Relaxed structures from a DFT study of the intrinsic stacking fault on (111) in a random zinc-blende Ga0.75Al0.25P alloy

They can include metastable forms and reference structures, such as a clean host or a free molecule. Learned potentials proposed many of the starting structures, and made any amorphous part.

The alloy (18 Al, 54 Ga and 72 P atoms), relaxed in r2SCAN:
144
Lattice="11.5812 -6.6864 0 0 13.3728 0 -1.9302 1.1144 18.9429" pbc="T T T"
Al 1.936 -1.115 0.402
Ga 5.794 -1.113 0.407
Al 9.649 -1.115 0.4
Ga -0.001 2.232 0.4
Ga 3.866 2.233 0.406
Ga 7.718 2.229 0.404
Ga 1.934 5.574 0.402
Ga 5.789 5.574 0.41
Al 9.646 5.572 0.397
Ga 0.001 8.912 0.404
Ga 3.864 8.912 0.41
Ga 7.717 8.915 0.405
P 1.933 -1.115 2.777
P 5.793 -1.116 2.779
P 9.647 -1.115 2.775
P -0.004 2.23 2.774
P 3.865 2.226 2.778
P 7.72 2.228 2.777
P 1.935 5.578 2.775
P 5.79 5.573 2.781
P 9.643 5.57 2.774
P -0.001 8.92 2.778
P 3.862 8.915 2.781
P 7.717 8.914 2.779
Ga 5.789 -3.344 3.569
Ga 9.646 -3.344 3.568
Ga 3.865 -0.004 3.566
Ga 7.719 0.001 3.568
Al 1.931 3.347 3.558
Ga 5.792 3.344 3.568
Ga 9.648 3.343 3.568
Al -0.001 6.688 3.562
Ga 3.864 6.689 3.571
Ga 7.717 6.687 3.571
Ga 1.933 10.03 3.569
Al -0.006 13.369 3.563
P 9.653 -3.345 5.93
P 3.86 -0.003 5.93
P 7.724 0.003 5.932
P 1.929 3.345 5.926
P 5.788 3.345 5.93
P 9.652 3.343 5.929
P 0.003 6.688 5.928
P 3.859 6.688 5.933
P 7.718 6.689 5.932
P 1.929 10.027 5.931
P 5.79 10.028 5.93
P -0.004 13.372 5.929
Ga 9.649 -5.572 6.719
Al 7.722 -2.228 6.717
Al 1.928 1.114 6.718
Al 5.79 1.113 6.718
Ga 9.657 1.116 6.718
Ga 0.001 4.461 6.719
Ga 3.857 4.461 6.717
Ga 7.721 4.459 6.71
Ga 1.93 7.801 6.722
Ga 5.788 7.801 6.718
Ga 0 11.142 6.717
Ga 3.858 11.139 6.717
P 9.652 -5.57 9.082
P 3.863 -2.231 9.081
P 7.722 -2.227 9.082
P 1.931 1.112 9.083
P 5.788 1.111 9.085
P 9.655 1.113 9.081
P 0.001 4.458 9.081
P 3.858 4.456 9.081
P 7.721 4.456 9.076
P 1.935 7.8 9.084
P 5.79 7.803 9.081
P 0.005 11.14 9.08
Ga 7.72 -4.453 9.867
Ga 1.935 -1.118 9.869
Ga 5.79 -1.118 9.873
Ga 9.654 -1.114 9.869
Ga 0.003 2.232 9.867
Ga 3.856 2.228 9.874
Al 7.72 2.226 9.869
Ga 1.928 5.571 9.868
Al 5.788 5.571 9.867
Al 9.653 5.57 9.865
Ga 0.005 8.912 9.869
Ga 3.861 8.917 9.87
P 7.717 -4.456 12.233
P 1.933 -1.117 12.232
P 5.79 -1.114 12.234
P 9.65 -1.109 12.232
P 0.001 2.232 12.231
P 3.859 2.229 12.237
P 7.718 2.229 12.235
P 1.928 5.575 12.231
P 5.786 5.569 12.233
P 9.65 5.569 12.232
P 0.002 8.915 12.233
P 3.86 8.914 12.233
Ga 5.786 -3.341 13.021
Al 9.65 -3.339 13.017
Al 0.001 0 13.018
Ga 3.863 -0.002 13.019
Ga 7.72 0.002 13.022
Ga 1.932 3.348 13.02
Ga 5.788 3.341 13.026
Ga 9.65 3.336 13.023
Ga -0.001 6.688 13.019
Ga 3.858 6.685 13.021
Al 7.717 6.684 13.022
Ga 1.934 10.028 13.017
P 5.792 -3.344 15.384
P 9.65 -3.342 15.384
P 0 0.002 15.384
P 3.863 0 15.383
P 7.719 -0.002 15.384
P 1.932 3.347 15.384
P 5.789 3.343 15.387
P 9.651 3.34 15.385
P -0.001 6.686 15.382
P 3.862 6.686 15.383
P 7.719 6.686 15.386
P 1.934 10.03 15.382
Ga 9.647 -5.568 16.18
Ga 3.866 -2.228 16.177
Ga 7.72 -2.231 16.178
Al 1.933 1.118 16.179
Ga 5.791 1.114 16.175
Ga 9.649 1.112 16.174
Ga -0.001 4.459 16.178
Ga 3.862 4.459 16.178
Ga 7.719 4.454 16.177
Al 1.932 7.8 16.177
Ga 5.789 7.801 16.178
Al 0.001 11.143 16.178
P 7.717 -2.231 18.55
P 5.789 1.116 18.549
P 9.653 1.112 18.548
P 7.721 4.453 18.55
P 9.652 -5.571 18.551
P 3.86 -2.227 18.553
P 1.936 1.118 18.553
P 0.002 4.459 18.551
P 3.862 4.463 18.552
P 1.933 7.801 18.553
P 5.783 7.802 18.551
P 0.003 11.14 18.553

The alloy (18 Al, 54 Ga and 72 P atoms), relaxed in r2SCAN:
144
Lattice="11.5812 -6.6864 0 0 13.3728 0 0 -2.2288 18.9428" pbc="T T T"
Ga 7.72 -4.455 0.405
Al 11.579 -4.458 0.399
Ga 1.93 -1.11 0.406
Ga 5.797 -1.113 0.406
Ga 9.648 -1.114 0.405
Ga 3.866 2.234 0.403
Ga 7.718 2.231 0.406
Al 11.577 2.227 0.399
Ga 1.931 5.57 0.404
Ga 5.793 5.569 0.408
Ga 9.647 5.57 0.405
Al 3.865 8.914 0.402
P 7.722 -4.459 2.778
P 11.577 -4.459 2.775
P 1.926 -1.114 2.778
P 5.796 -1.118 2.778
P 9.651 -1.116 2.778
P 3.866 2.236 2.775
P 7.72 2.229 2.779
P 11.573 2.225 2.775
P 1.93 5.577 2.777
P 5.792 5.571 2.779
P 9.647 5.569 2.778
P 3.865 8.914 2.777
Ga 11.576 -6.688 3.568
Ga 5.796 -3.348 3.568
Ga 9.649 -3.342 3.568
Al 3.862 0.004 3.558
Ga 7.723 0.001 3.567
Ga 11.578 -0.001 3.569
Al 1.929 3.345 3.561
Ga 5.795 3.345 3.572
Ga 9.647 3.343 3.571
Ga 3.864 6.686 3.569
Ga 7.719 6.685 3.567
Al 1.925 10.025 3.563
P 5.791 -3.347 5.931
P 9.654 -3.341 5.931
P 0.002 -0.002 5.931
P 3.861 0.001 5.926
P 7.719 0.002 5.929
P 1.933 3.345 5.928
P 5.79 3.344 5.934
P 9.649 3.345 5.931
P 0.001 6.685 5.93
P 3.86 6.683 5.931
P 7.72 6.684 5.929
P 1.927 10.027 5.93
Al 9.652 -5.572 6.717
Al 3.858 -2.229 6.718
Al 7.721 -2.23 6.718
Ga 1.932 1.117 6.719
Ga 5.788 1.117 6.718
Ga 9.651 1.116 6.71
Ga 0.006 4.458 6.718
Ga 3.86 4.458 6.722
Ga 7.718 4.458 6.718
Ga 11.58 4.457 6.719
Ga 1.931 7.798 6.717
Ga 5.789 7.795 6.718
P 9.651 -5.568 9.082
P 3.86 -2.229 9.083
P 7.717 -2.23 9.085
P 1.93 1.117 9.081
P 5.787 1.115 9.081
P 9.65 1.115 9.077
P 0.002 4.458 9.081
P 3.863 4.458 9.083
P 7.719 4.462 9.081
P 1.934 7.8 9.08
P 5.792 7.801 9.081
P 0 11.148 9.082
Ga 7.719 -4.46 9.874
Ga 1.932 -1.11 9.866
Ga 5.786 -1.114 9.874
Al 9.65 -1.115 9.869
Ga 0.002 2.231 9.869
Ga 3.858 2.229 9.868
Al 7.717 2.229 9.867
Ga 1.934 5.57 9.868
Ga 5.791 5.575 9.869
Ga 9.649 5.578 9.868
Al 0.001 8.914 9.866
Ga 3.865 8.913 9.869
P 7.721 -4.459 12.235
P 1.932 -1.113 12.23
P 5.791 -1.116 12.236
P 9.65 -1.116 12.235
P 0 2.232 12.232
P 3.86 2.23 12.231
P 7.718 2.224 12.234
P 1.933 5.57 12.232
P 5.792 5.569 12.232
P 9.648 5.571 12.233
P 0 8.91 12.232
P 3.864 8.911 12.232
Ga 5.794 -3.346 13.019
Ga 9.65 -3.342 13.022
Al -0.001 0.003 13.018
Ga 3.863 0.004 13.019
Ga 7.719 -0.004 13.026
Ga 1.93 3.343 13.017
Ga 5.789 3.341 13.021
Al 9.648 3.34 13.022
Ga 0 6.678 13.024
Ga 3.864 6.684 13.017
Ga 7.717 6.687 13.021
Al 1.932 10.028 13.018
P 11.579 -6.685 15.385
P 5.793 -3.341 15.383
P 9.648 -3.345 15.384
P 3.862 0.004 15.383
P 7.72 -0.001 15.387
P 11.58 -0.003 15.385
P 1.929 3.344 15.381
P 5.794 3.343 15.384
P 9.65 3.345 15.387
P 3.864 6.687 15.381
P 7.723 6.685 15.385
P 1.929 10.033 15.384
Ga 9.649 -5.57 16.179
Al 3.861 -2.225 16.179
Ga 7.723 -2.229 16.178
Ga 11.577 -2.235 16.174
Ga 1.93 1.118 16.175
Ga 5.793 1.116 16.176
Ga 9.647 1.114 16.177
Al 3.862 4.456 16.177
Ga 7.722 4.458 16.181
Ga 11.577 4.459 16.182
Al 1.931 7.803 16.176
Ga 5.798 7.803 16.175
P 11.58 -2.235 18.548
P 1.933 1.114 18.549
P 5.794 7.803 18.55
P 9.648 -5.57 18.551
P 3.863 -2.226 18.553
P 7.721 -2.224 18.552
P 5.793 1.116 18.55
P 9.646 1.114 18.55
P 3.863 4.454 18.551
P 7.72 4.46 18.554
P 11.579 4.455 18.553
P 1.931 7.802 18.55

The alloy (18 Al, 54 Ga and 72 P atoms), relaxed in r2SCAN:
144
Lattice="11.5812 -6.6864 0 0 13.3728 0 1.9302 1.1144 18.9427" pbc="T T T"
Ga 11.578 -4.458 0.405
Al 5.795 -1.113 0.4
Ga 9.651 -1.112 0.405
Ga 3.86 2.235 0.403
Ga 7.726 2.23 0.403
Ga 11.577 2.226 0.407
Al 1.93 5.572 0.401
Ga 5.797 5.574 0.403
Ga 9.647 5.574 0.406
Ga 3.865 8.915 0.408
Ga 7.721 8.913 0.405
Al 1.927 12.257 0.401
P 11.578 -4.459 2.779
P 5.795 -1.115 2.776
P 9.653 -1.116 2.778
P 3.857 2.231 2.776
P 7.725 2.225 2.776
P 11.581 2.227 2.779
P 1.926 5.571 2.776
P 5.797 5.578 2.775
P 9.65 5.573 2.779
P 3.862 8.921 2.78
P 7.722 8.915 2.778
P 1.922 12.257 2.777
Ga 9.649 -3.344 3.567
Al 3.856 -0.003 3.562
Ga 7.726 -0.004 3.566
Ga 11.579 0 3.569
Ga 1.925 3.342 3.569
Al 5.793 3.347 3.558
Ga 9.653 3.344 3.566
Al 3.86 6.688 3.561
Ga 7.726 6.689 3.571
Ga 11.577 6.687 3.571
Ga 1.928 10.03 3.569
Ga 5.795 10.03 3.57
P 9.65 -3.345 5.929
P 3.858 -0.001 5.929
P 7.721 -0.003 5.929
P 11.585 0.003 5.932
P 1.933 3.341 5.931
P 5.791 3.345 5.926
P 9.649 3.346 5.929
P 3.864 6.688 5.928
P 7.72 6.688 5.933
P 11.579 6.689 5.932
P 1.932 10.029 5.93
P 5.791 10.027 5.932
Ga 7.719 -2.233 6.718
Al 11.583 -2.229 6.717
Ga 1.929 1.114 6.719
Al 5.789 1.114 6.718
Al 9.651 1.114 6.718
Ga 3.862 4.461 6.719
Ga 7.718 4.461 6.717
Ga 11.581 4.459 6.71
Ga 1.937 7.802 6.719
Ga 5.791 7.801 6.722
Ga 9.648 7.801 6.718
Ga 3.861 11.142 6.717
P 7.721 -2.231 9.081
P 11.58 -2.227 9.083
P 1.929 1.116 9.082
P 5.789 1.112 9.083
P 9.646 1.111 9.085
P 3.859 4.458 9.081
P 7.716 4.456 9.081
P 11.579 4.456 9.076
P 1.931 7.8 9.082
P 5.792 7.8 9.083
P 9.649 7.803 9.081
P 3.863 11.14 9.08
Ga 11.579 -4.453 9.868
Ga 5.794 -1.117 9.869
Ga 9.648 -1.118 9.873
Ga 3.862 2.231 9.866
Ga 7.715 2.228 9.874
Al 11.579 2.226 9.869
Ga 1.932 5.572 9.869
Ga 5.787 5.571 9.868
Al 9.647 5.571 9.867
Ga 3.864 8.912 9.869
Ga 7.72 8.917 9.869
Al 1.93 12.256 9.866
P 11.58 -4.457 12.233
P 5.795 -1.116 12.231
P 9.653 -1.114 12.234
P 3.863 2.232 12.231
P 7.722 2.229 12.236
P 11.581 2.229 12.235
P 1.931 5.577 12.232
P 5.791 5.575 12.231
P 9.649 5.569 12.234
P 3.864 8.915 12.233
P 7.723 8.914 12.232
P 1.931 12.255 12.232
Ga 9.649 -3.341 13.021
Al 3.862 0 13.019
Ga 7.725 -0.002 13.018
Ga 11.582 0.002 13.022
Al 1.93 3.348 13.018
Ga 5.794 3.348 13.018
Ga 9.65 3.341 13.026
Ga 3.861 6.688 13.019
Ga 7.72 6.685 13.02
Al 11.579 6.684 13.023
Ga 1.931 10.023 13.024
Ga 5.795 10.028 13.016
P 9.654 -3.345 15.385
P 3.857 0.002 15.384
P 7.724 0 15.382
P 11.579 -0.004 15.384
P 1.927 3.344 15.385
P 5.791 3.347 15.382
P 9.65 3.342 15.387
P 3.858 6.686 15.383
P 7.723 6.685 15.383
P 11.58 6.686 15.387
P 1.928 10.027 15.386
P 5.793 10.03 15.38
Ga 7.726 -2.231 16.174
Ga 11.58 -2.229 16.181
Ga 1.923 1.118 16.183
Al 5.791 1.117 16.177
Ga 9.655 1.114 16.175
Ga 3.858 4.457 16.176
Ga 7.722 4.459 16.176
Ga 11.579 4.456 16.18
Ga 1.924 7.798 16.175
Al 5.793 7.801 16.176
Ga 9.652 7.8 16.179
Al 3.86 11.143 16.178
P 7.723 -2.23 18.549
P 5.791 1.118 18.55
P 9.656 1.116 18.549
P 3.858 4.456 18.549
P 7.724 4.46 18.55
P 1.928 7.8 18.549
P 11.579 -2.227 18.554
P 1.924 1.115 18.554
P 11.582 4.46 18.553
P 5.795 7.801 18.55
P 9.653 7.802 18.551
P 3.86 11.139 18.552

The alloy (18 Al, 54 Ga and 72 P atoms), relaxed in r2SCAN:
144
Lattice="11.5812 -6.6864 0 0 13.3728 0 0 -2.2288 18.9427" pbc="T T T"
Ga 9.648 -5.57 0.387
Al 3.863 -2.229 0.39
Ga 7.72 -2.23 0.387
Al 11.578 -2.227 0.388
Ga 1.93 1.12 0.384
Ga 5.795 1.12 0.388
Ga 9.648 1.115 0.388
Ga 3.866 4.458 0.389
Ga 7.719 4.457 0.388
Al 11.579 4.457 0.391
Ga 1.93 7.794 0.391
Ga 5.793 7.8 0.39
P 9.648 -5.57 2.761
P 3.865 -2.234 2.762
P 7.72 -2.227 2.761
P 11.576 -2.226 2.762
P 1.927 1.114 2.758
P 5.795 1.12 2.761
P 9.652 1.117 2.764
P 3.865 4.456 2.762
P 7.722 4.459 2.762
P 11.577 4.457 2.764
P 1.929 7.794 2.764
P 5.793 7.799 2.762
Ga 11.577 -6.685 3.558
Ga 5.798 -3.349 3.559
Ga 9.647 -3.341 3.558
Al 3.863 0 3.551
Ga 7.723 0.004 3.556
Ga 11.578 0.001 3.562
Al 1.927 3.345 3.554
Ga 5.796 3.347 3.56
Ga 9.647 3.344 3.563
Ga 3.864 6.683 3.557
Ga 7.72 6.685 3.557
Al 1.929 10.026 3.557
P 5.791 -3.35 5.931
P 9.656 -3.34 5.931
P 0.005 -0.002 5.931
P 3.861 0.003 5.927
P 7.718 0.005 5.929
P 1.932 3.344 5.931
P 5.79 3.346 5.934
P 9.648 3.346 5.934
P 0 6.687 5.934
P 3.859 6.682 5.931
P 7.719 6.683 5.93
P 1.925 10.023 5.932
Al 9.653 -5.572 6.714
Al 3.858 -2.23 6.715
Al 7.72 -2.229 6.715
Ga 1.932 1.117 6.725
Ga 5.788 1.119 6.722
Ga 9.649 1.117 6.716
Ga 0.006 4.459 6.723
Ga 3.86 4.457 6.726
Ga 7.717 4.457 6.723
Ga 1.931 7.795 6.724
Ga 5.788 7.793 6.722
Ga -0.001 11.143 6.722
P 9.651 -5.569 9.081
P 3.86 -2.232 9.081
P 7.717 -2.232 9.082
P 1.93 1.115 9.085
P 5.787 1.113 9.084
P 9.649 1.113 9.081
P 0.002 4.457 9.085
P 3.863 4.457 9.087
P 7.72 4.46 9.085
P 1.935 7.797 9.085
P 5.792 7.799 9.084
P 0 11.147 9.085
Ga 7.72 -4.461 9.874
Ga 1.934 -1.112 9.868
Ga 5.786 -1.116 9.874
Al 9.648 -1.118 9.871
Ga 0.001 2.229 9.872
Ga 3.858 2.229 9.871
Al 7.717 2.228 9.871
Ga 1.934 5.568 9.873
Ga 5.791 5.574 9.873
Ga 9.65 5.578 9.87
Al 0.001 8.913 9.869
Ga 3.865 8.913 9.872
P 7.722 -4.456 12.235
P 1.932 -1.11 12.232
P 5.791 -1.114 12.236
P 9.649 -1.114 12.237
P 0 2.236 12.235
P 3.86 2.233 12.234
P 7.718 2.227 12.238
P 1.932 5.573 12.236
P 5.791 5.571 12.235
P 9.649 5.574 12.235
P -0.001 8.914 12.235
P 3.864 8.914 12.234
Ga 5.794 -3.344 13.021
Ga 9.65 -3.341 13.025
Al 0 0.006 13.02
Ga 3.864 0.006 13.019
Ga 7.718 -0.003 13.028
Ga 11.58 -0.006 13.026
Ga 1.93 3.346 13.022
Ga 5.789 3.343 13.024
Al 9.647 3.342 13.026
Ga 3.865 6.686 13.019
Ga 7.718 6.689 13.022
Al 1.932 10.031 13.022
P 5.794 -3.344 15.385
P 9.65 -3.346 15.388
P -0.001 0.001 15.387
P 3.862 0.004 15.382
P 7.719 -0.004 15.389
P 11.579 -0.003 15.387
P 1.928 3.343 15.386
P 5.793 3.342 15.388
P 9.651 3.342 15.392
P 3.864 6.686 15.384
P 7.723 6.682 15.385
P 1.928 10.032 15.388
Ga 9.649 -5.574 16.175
Al 3.862 -2.225 16.174
Ga 7.723 -2.231 16.175
Ga 11.577 -2.23 16.172
Ga 1.931 1.115 16.173
Ga 5.792 1.115 16.173
Ga 9.646 1.111 16.175
Al 3.862 4.457 16.174
Ga 7.722 4.456 16.177
Ga 11.577 4.463 16.18
Al 1.931 7.8 16.173
Ga 5.799 7.799 16.171
P 9.648 -5.571 18.537
P 3.864 -2.226 18.538
P 7.721 -2.23 18.538
P 11.579 -2.227 18.536
P 1.932 1.12 18.536
P 5.792 1.117 18.536
P 9.648 1.114 18.538
P 3.863 4.457 18.539
P 7.72 4.456 18.539
P 1.931 7.798 18.539
P 5.793 7.8 18.536
P -0.001 11.146 18.54

The alloy (18 Al, 54 Ga and 72 P atoms), relaxed in r2SCAN:
144
Lattice="11.5812 -6.6864 0 0 13.3728 0 1.9302 1.1144 18.9431" pbc="T T T"
Ga 7.72 -2.231 0.387
Al 11.58 -2.229 0.389
Ga 1.929 1.12 0.388
Ga 5.794 1.117 0.385
Ga 9.648 1.114 0.386
Ga 3.862 4.456 0.385
Ga 7.721 4.458 0.386
Al 11.58 4.456 0.393
Ga 1.927 7.798 0.39
Ga 5.795 7.801 0.389
Ga 9.647 7.802 0.388
Al 3.862 11.142 0.393
P 7.722 -2.231 2.761
P 11.578 -2.228 2.764
P 1.927 1.115 2.762
P 5.795 1.112 2.758
P 9.65 1.117 2.76
P 3.857 4.454 2.758
P 7.724 4.462 2.759
P 11.582 4.46 2.768
P 1.925 7.802 2.763
P 5.796 7.801 2.762
P 9.652 7.803 2.763
P 3.861 11.135 2.766
Ga 9.648 -3.344 3.56
Al 3.86 -0.005 3.553
Ga 7.725 -0.004 3.553
Ga 11.578 0.003 3.558
Ga 1.926 3.342 3.56
Al 5.793 3.344 3.551
Ga 9.651 3.347 3.56
Al 3.86 6.686 3.551
Ga 7.727 6.689 3.559
Ga 11.578 6.69 3.561
Ga 1.927 10.027 3.565
Ga 5.796 10.027 3.562
P 9.648 -3.346 5.932
P 3.856 -0.004 5.93
P 7.72 -0.006 5.927
P 11.587 0.004 5.931
P 1.935 3.341 5.932
P 5.791 3.347 5.927
P 9.648 3.348 5.931
P 3.863 6.688 5.929
P 7.72 6.689 5.933
P 11.58 6.691 5.933
P 1.931 10.028 5.936
P 5.79 10.026 5.934
Ga 7.719 -2.235 6.723
Al 11.583 -2.229 6.714
Ga 1.93 1.114 6.724
Al 5.788 1.113 6.714
Al 9.65 1.114 6.714
Ga 3.863 4.461 6.724
Ga 7.718 4.463 6.722
Ga 11.581 4.461 6.715
Ga 1.937 7.802 6.725
Ga 5.791 7.8 6.725
Ga 9.648 7.801 6.723
Ga 3.862 11.14 6.723
P 7.722 -2.229 9.086
P 11.582 -2.225 9.081
P 1.931 1.118 9.086
P 5.791 1.112 9.081
P 9.647 1.112 9.082
P 3.86 4.459 9.085
P 7.717 4.457 9.084
P 11.58 4.458 9.08
P 1.933 7.8 9.086
P 5.794 7.8 9.086
P 9.651 7.804 9.085
P 3.865 11.142 9.085
Ga 11.58 -4.451 9.87
Ga 5.795 -1.116 9.872
Ga 9.651 -1.117 9.875
Ga 3.864 2.232 9.869
Ga 7.716 2.227 9.874
Al 11.578 2.226 9.87
Ga 1.932 5.572 9.872
Ga 5.788 5.572 9.871
Al 9.647 5.572 9.871
Ga 3.865 8.912 9.872
Ga 7.721 8.917 9.872
Al 1.932 12.257 9.87
P 11.578 -4.458 12.235
P 5.793 -1.117 12.235
P 9.651 -1.115 12.236
P 3.861 2.231 12.233
P 7.72 2.227 12.236
P 11.578 2.228 12.236
P 1.929 5.576 12.235
P 5.789 5.574 12.234
P 9.647 5.568 12.237
P 3.861 8.914 12.236
P 7.72 8.913 12.234
P 1.929 12.254 12.236
Ga 9.647 -3.342 13.022
Al 3.861 0 13.022
Ga 7.724 -0.002 13.021
Ga 11.579 0.001 13.025
Al 1.929 3.347 13.021
Ga 5.793 3.347 13.019
Ga 9.647 3.339 13.027
Ga 3.859 6.687 13.022
Ga 7.719 6.685 13.023
Al 11.577 6.684 13.026
Ga 1.928 10.022 13.026
Ga 5.794 10.027 13.019
P 9.654 -3.345 15.385
P 3.859 0.005 15.389
P 7.724 0.001 15.385
P 11.581 -0.002 15.388
P 1.93 3.346 15.387
P 5.793 3.348 15.382
P 9.651 3.342 15.388
P 3.859 6.688 15.386
P 7.724 6.687 15.387
P 11.582 6.688 15.392
P 1.93 10.029 15.387
P 5.795 10.031 15.384
Ga 7.729 -2.229 16.171
Ga 11.579 -2.229 16.176
Ga 1.926 1.121 16.182
Al 5.792 1.119 16.175
Ga 9.654 1.113 16.174
Ga 3.861 4.459 16.172
Ga 7.723 4.459 16.172
Ga 11.578 4.456 16.175
Ga 1.927 7.8 16.172
Al 5.793 7.802 16.174
Ga 9.653 7.801 16.176
Al 3.862 11.145 16.174
P 7.722 -2.229 18.536
P 11.578 -2.229 18.538
P 1.929 1.116 18.543
P 5.792 1.116 18.539
P 9.651 1.112 18.537
P 3.861 4.46 18.536
P 7.722 4.46 18.535
P 11.579 4.457 18.538
P 1.927 7.801 18.536
P 5.792 7.801 18.539
P 9.65 7.8 18.538
P 3.86 11.142 18.539

The alloy (18 Al, 54 Ga and 72 P atoms), relaxed in r2SCAN:
144
Lattice="11.5812 -6.6864 0 0 13.3728 0 -1.9302 1.1144 18.9429" pbc="T T T"
Ga 9.646 -5.57 0.386
Al 3.863 -2.229 0.392
Ga 7.72 -2.23 0.387
Ga 1.934 1.119 0.384
Ga 5.794 1.118 0.389
Ga 9.646 1.116 0.385
Al -0.002 4.457 0.387
Ga 3.866 4.458 0.389
Ga 7.719 4.457 0.389
Ga 1.932 7.798 0.391
Ga 5.794 7.8 0.391
Al 0 11.14 0.391
P 7.717 -2.228 2.762
P 1.934 1.112 2.759
P 5.791 1.117 2.762
P 9.647 1.117 2.759
P -0.005 4.455 2.76
P 3.864 4.46 2.761
P 7.722 4.46 2.763
P 1.934 7.799 2.764
P 5.793 7.803 2.764
P 9.647 7.801 2.76
P 0 11.136 2.765
P 3.863 11.141 2.766
Ga 9.643 -3.346 3.559
Ga 3.865 -0.003 3.556
Ga 7.72 0.003 3.554
Al 1.931 3.344 3.553
Ga 5.793 3.348 3.557
Ga 9.647 3.342 3.562
Al -0.003 6.687 3.554
Ga 3.866 6.689 3.559
Ga 7.719 6.688 3.559
Ga 1.934 10.026 3.564
Ga 5.791 10.028 3.562
Al -0.001 13.368 3.553
P 9.654 -3.346 5.932
P 3.859 -0.006 5.929
P 7.726 0.004 5.928
P 1.931 3.346 5.929
P 5.788 3.349 5.93
P 9.65 3.343 5.934
P 0.001 6.689 5.93
P 3.86 6.688 5.933
P 7.719 6.689 5.932
P 1.929 10.025 5.935
P 5.789 10.026 5.933
P -0.005 13.369 5.93
Al 7.723 -2.228 6.715
Al 1.927 1.113 6.716
Al 5.79 1.114 6.713
Ga 9.656 1.116 6.724
Ga 0.001 4.461 6.724
Ga 3.858 4.463 6.722
Ga 7.72 4.461 6.715
Ga 1.93 7.799 6.726
Ga 5.788 7.8 6.722
Ga 9.649 7.8 6.723
Ga 0 11.14 6.723
Ga 3.858 11.138 6.722
P 9.651 -5.569 9.085
P 3.861 -2.23 9.085
P 7.721 -2.225 9.081
P 1.93 1.112 9.082
P 5.786 1.112 9.081
P 9.652 1.114 9.086
P -0.001 4.459 9.085
P 3.856 4.457 9.085
P 7.719 4.457 9.081
P 1.933 7.8 9.087
P 5.789 7.803 9.084
P 0.003 11.142 9.085
Ga 7.719 -4.451 9.869
Ga 1.934 -1.116 9.872
Ga 5.79 -1.117 9.874
Ga 9.652 -1.114 9.872
Ga 0.003 2.232 9.868
Ga 3.856 2.227 9.874
Al 7.717 2.226 9.871
Ga 1.927 5.572 9.871
Al 5.787 5.572 9.871
Al 9.652 5.571 9.87
Ga 0.004 8.912 9.872
Ga 3.86 8.917 9.872
P 7.72 -4.458 12.235
P 1.935 -1.117 12.235
P 5.792 -1.115 12.236
P 9.652 -1.11 12.235
P 0.003 2.231 12.232
P 3.862 2.227 12.236
P 7.72 2.228 12.237
P 1.931 5.574 12.234
P 5.788 5.568 12.238
P 9.652 5.568 12.236
P 0.004 8.914 12.236
P 3.862 8.913 12.235
Ga 5.788 -3.342 13.022
Al 9.652 -3.339 13.02
Al 0.003 0 13.022
Ga 3.865 -0.002 13.021
Ga 7.72 0.001 13.025
Ga 1.934 3.347 13.019
Ga 5.789 3.339 13.028
Ga 9.651 3.335 13.026
Ga 0 6.687 13.021
Ga 3.86 6.685 13.024
Al 7.718 6.684 13.026
Ga 1.935 10.027 13.019
P 9.649 -3.34 15.387
P -0.003 0.005 15.388
P 3.862 0.001 15.386
P 7.718 -0.001 15.387
P 1.931 3.348 15.383
P 5.788 3.342 15.389
P 9.648 3.342 15.387
P -0.003 6.688 15.386
P 3.861 6.687 15.388
P 7.719 6.688 15.391
P 1.933 10.031 15.384
P 5.792 10.028 15.385
Ga 9.646 -5.566 16.18
Ga 3.868 -2.229 16.172
Ga 7.717 -2.229 16.174
Al 1.931 1.12 16.174
Ga 5.792 1.113 16.174
Ga 9.646 1.114 16.172
Ga 0 4.459 16.172
Ga 3.861 4.459 16.174
Ga 7.716 4.456 16.174
Al 1.931 7.802 16.174
Ga 5.791 7.801 16.177
Al 0 11.145 16.173
P 9.65 -5.571 18.541
P 3.863 -2.23 18.537
P 7.718 -2.228 18.536
P 1.935 1.116 18.539
P 5.79 1.113 18.537
P 9.65 1.116 18.536
P 0.003 4.462 18.535
P 3.863 4.459 18.537
P 7.718 4.458 18.537
P 1.933 7.8 18.54
P 5.789 7.799 18.539
P 0.002 11.142 18.539
